Relaxed crystal structures

Pr2IrPt3 (R-3m), relaxed in r2SCAN:
{"group": "R-3m", "cell": {"a": 5.462, "c": 13.517}, "sites": [["Pr", "6c", 0, 0, 0.374], ["Ir", "3a", 0, 0, 0], ["Pt", "9d", 0.5, 0, 0.5]]}

PrPtPb (F-43m), relaxed in r2SCAN:
{"group": "F-43m", "cell": {"a": 6.885}, "sites": [["Pr", "4b", 0.5, 0.5, 0.5], ["Pt", "4c", 0.25, 0.25, 0.25], ["Pb", "4a", 0, 0, 0]]}

PrPtSn (F-43m), relaxed in r2SCAN:
{"group": "F-43m", "cell": {"a": 6.803}, "sites": [["Pr", "4b", 0.5, 0.5, 0.5], ["Pt", "4c", 0.25, 0.25, 0.25], ["Sn", "4a", 0, 0, 0]]}

PrPtPb (F-43m), relaxed in PBEsol:
{"group": "F-43m", "cell": {"a": 6.824}, "sites": [["Pr", "4b", 0.5, 0.5, 0.5], ["Pt", "4c", 0.25, 0.25, 0.25], ["Pb", "4a", 0, 0, 0]]}

Pr3Pt3Bi4 (I-43d), no spin, relaxed in r2SCAN:
{"group": "I-43d", "cell": {"a": 10.163}, "sites": [["Pr", "12a", 0.375, 0, 0.25], ["Pt", "12b", 0.875, 0, 0.25], ["Bi", "16c", 0.0829, 0.0829, 0.0829]]}

Pr2RhPt3 (R-3m), relaxed in r2SCAN:
{"group": "R-3m", "cell": {"a": 5.465, "c": 13.469}, "sites": [["Pr", "6c", 0, 0, 0.3743], ["Rh", "3a", 0, 0, 0], ["Pt", "9d", 0.5, 0, 0.5]]}

Pr2RhPt3 (P63/mmc), relaxed in r2SCAN:
{"group": "P6_3/mmc", "cell": {"a": 5.476, "c": 9.013}, "sites": [["Pr", "4f", "1/3", "2/3", 0.0645], ["Rh", "2a", 0, 0, 0], ["Pt", "6h", 0.8334, 0.6668, 0.25]]}

Pr4RuPt7 (R-3m), relaxed in r2SCAN:
{"group": "R-3m", "cell": {"a": 5.479, "c": 27.014}, "sites": [["Pr", "6c", 0, 0, 0.1884], ["Pr", "6c", 0, 0, 0.3139], ["Ru", "3a", 0, 0, 0], ["Pt", "3b", 0, 0, 0.5], ["Pt", "18h", 0.5006, 0.4994, 0.2509]]}

PrPtSi (P63/mmc), relaxed in r2SCAN:
{"group": "P6_3/mmc", "cell": {"a": 4.167, "c": 8.709}, "sites": [["Pr", "2a", 0, 0, 0], ["Pt", "2c", "1/3", "2/3", 0.25], ["Si", "2d", "1/3", "2/3", 0.75]]}

PrPtSi (P-6m2), no spin, relaxed in r2SCAN:
{"group": "P-6m2", "cell": {"a": 4.171, "c": 4.356}, "sites": [["Pr", "1a", 0, 0, 0], ["Pt", "1d", "1/3", "2/3", 0.5], ["Si", "1f", "2/3", "1/3", 0.5]]}

Pr2IrPt3 (P4332), relaxed in r2SCAN:
{"group": "P4_332", "cell": {"a": 7.753}, "sites": [["Pr", "8c", -0.0006, -0.0006, -0.0006], ["Ir", "4b", 0.625, 0.625, 0.625], ["Pt", "12d", 0.125, 0.3703, 0.8797]]}
